Relaxed structures: W3Rh5

In W3Rh5, one W atom in 12 (site 1 of 3) was replaced by Nb or Re. All runs used one cell of 32 atoms, in which the atoms and the lattice relaxed.

W3Rh5 (Amm2), relaxed in HSE06:
{"group": "Amm2", "cell": {"a": 4.366, "b": 5.432, "c": 9.544}, "sites": [["Rh", "2b", 0.5, 0, 0.1636], ["Rh", "4d", 0, 0.2466, 0.244], ["Rh", "4e", 0.5, 0.2463, 0.9128], ["W", "2a", 0, 0, 0.0001], ["W", "2a", 0, 0, 0.4932], ["W", "2b", 0.5, 0, 0.6666]]}

Nb substituting for W (site 1 of 3) in W3Rh5 (Amm2), 1 in 12, relaxed in r2SCAN:
{"group": "Cmm2", "cell": {"a": 8.789, "b": 10.961, "c": 9.567}, "sites": [["Nb", "2a", 0, 0, 0.9998], ["Rh", "4c", 0.25, 0.25, 0.663], ["Rh", "4d", 0.249, 0.5, 0.1651], ["Rh", "4e", 0, 0.1257, 0.245], ["Rh", "4e", 0, 0.1267, 0.742], ["Rh", "4e", 0, 0.3747, 0.7423], ["Rh", "4e", 0, 0.3759, 0.2437], ["Rh", "8f", 0.2491, 0.3751, 0.9128], ["Rh", "8f", 0.2496, 0.3741, 0.4137], ["W", "2a", 0, 0, 0.493], ["W", "2b", 0, 0.5, 0.4933], ["W", "2b", 0, 0.5, 0.9997], ["W", "4c", 0.25, 0.25, 0.1667], ["W", "4d", 0.2491, 0, 0.6677], ["W", "4e", 0, 0.2498, 0.4995], ["W", "4e", 0, 0.253, 0.9931]]}

Nb substituting for W (site 1 of 3) in W3Rh5 (Amm2), 1 in 12, relaxed in PBEsol:
{"group": "Cmm2", "cell": {"a": 8.758, "b": 10.916, "c": 9.514}, "sites": [["Nb", "2a", 0, 0, 0.9994], ["Rh", "4c", 0.25, 0.25, 0.6634], ["Rh", "4d", 0.249, 0.5, 0.1653], ["Rh", "4e", 0, 0.1257, 0.245], ["Rh", "4e", 0, 0.1264, 0.7422], ["Rh", "4e", 0, 0.3749, 0.7425], ["Rh", "4e", 0, 0.3756, 0.2437], ["Rh", "8f", 0.2491, 0.3749, 0.913], ["Rh", "8f", 0.2496, 0.3743, 0.4138], ["W", "2a", 0, 0, 0.4926], ["W", "2b", 0, 0.5, 0.4929], ["W", "2b", 0, 0.5, 0.9993], ["W", "4c", 0.25, 0.25, 0.1668], ["W", "4d", 0.2491, 0, 0.6677], ["W", "4e", 0, 0.2498, 0.4991], ["W", "4e", 0, 0.2525, 0.9927]]}

Nb substituting for W (site 1 of 3) in W3Rh5 (Amm2), 1 in 12, relaxed in HSE06:
{"group": "Cmm2", "cell": {"a": 8.741, "b": 10.897, "c": 9.542}, "sites": [["Nb", "2a", 0, 0, 0.9996], ["Rh", "4c", 0.25, 0.25, 0.6631], ["Rh", "4d", 0.2492, 0.5, 0.1651], ["Rh", "4e", 0, 0.1249, 0.2449], ["Rh", "4e", 0, 0.1275, 0.7424], ["Rh", "4e", 0, 0.3737, 0.7427], ["Rh", "4e", 0, 0.3768, 0.2438], ["Rh", "8f", 0.2494, 0.3757, 0.9126], ["Rh", "8f", 0.2497, 0.3734, 0.4133], ["W", "2a", 0, 0, 0.493], ["W", "2b", 0, 0.5, 0.4933], ["W", "2b", 0, 0.5, 0.9996], ["W", "4c", 0.25, 0.25, 0.167], ["W", "4d", 0.249, 0, 0.6678], ["W", "4e", 0, 0.2498, 0.4995], ["W", "4e", 0, 0.2532, 0.9932]]}

Re substituting for W (site 1 of 3) in W3Rh5 (Amm2), 1 in 12, relaxed in r2SCAN:
{"group": "Cmm2", "cell": {"a": 8.771, "b": 10.919, "c": 9.566}, "sites": [["Re", "2a", 0, 0, 0.9995], ["Rh", "4c", 0.25, 0.25, 0.6635], ["Rh", "4d", 0.2496, 0.5, 0.1624], ["Rh", "4e", 0, 0.1234, 0.243], ["Rh", "4e", 0, 0.1249, 0.7445], ["Rh", "4e", 0, 0.3743, 0.7444], ["Rh", "4e", 0, 0.3752, 0.244], ["Rh", "8f", 0.2498, 0.1261, 0.4131], ["Rh", "8f", 0.2499, 0.3768, 0.9136], ["W", "2a", 0, 0, 0.4933], ["W", "2b", 0, 0.5, 0.0012], ["W", "2b", 0, 0.5, 0.4931], ["W", "4c", 0.25, 0.25, 0.1666], ["W", "4d", 0.2492, 0.5, 0.6661], ["W", "4e", 0, 0.2482, 0.9926], ["W", "4e", 0, 0.25, 0.5001]]}

Re substituting for W (site 1 of 3) in W3Rh5 (Amm2), 1 in 12, relaxed in PBEsol:
{"group": "Cmm2", "cell": {"a": 8.741, "b": 10.879, "c": 9.511}, "sites": [["Re", "2a", 0, 0, 0.9988], ["Rh", "4c", 0.25, 0.25, 0.6637], ["Rh", "4d", 0.2497, 0.5, 0.1626], ["Rh", "4e", 0, 0.1237, 0.243], ["Rh", "4e", 0, 0.1246, 0.7444], ["Rh", "4e", 0, 0.3745, 0.7444], ["Rh", "4e", 0, 0.375, 0.2439], ["Rh", "8f", 0.2499, 0.1257, 0.4133], ["Rh", "8f", 0.2499, 0.3765, 0.9138], ["W", "2a", 0, 0, 0.493], ["W", "2b", 0, 0.5, 0.0005], ["W", "2b", 0, 0.5, 0.4927], ["W", "4c", 0.25, 0.25, 0.1669], ["W", "4d", 0.2492, 0.5, 0.6664], ["W", "4e", 0, 0.2482, 0.9924], ["W", "4e", 0, 0.25, 0.4995]]}

Re substituting for W (site 1 of 3) in W3Rh5 (Amm2), 1 in 12, relaxed in HSE06:
{"group": "Cmm2", "cell": {"a": 8.726, "b": 10.85, "c": 9.542}, "sites": [["Re", "2a", 0, 0, 0.9998], ["Rh", "4c", 0.25, 0.25, 0.6637], ["Rh", "4d", 0.2499, 0.5, 0.1627], ["Rh", "4e", 0, 0.1224, 0.2433], ["Rh", "4e", 0, 0.126, 0.7449], ["Rh", "4e", 0, 0.3733, 0.7448], ["Rh", "4e", 0, 0.3762, 0.2443], ["Rh", "8f", 0.2498, 0.1269, 0.4125], ["Rh", "8f", 0.2498, 0.1223, 0.9132], ["W", "2a", 0, 0, 0.4932], ["W", "2b", 0, 0.5, 0.0014], ["W", "2b", 0, 0.5, 0.493], ["W", "4c", 0.25, 0.25, 0.1663], ["W", "4d", 0.2494, 0.5, 0.666], ["W", "4e", 0, 0.2484, 0.9926], ["W", "4e", 0, 0.2501, 0.5003]]}
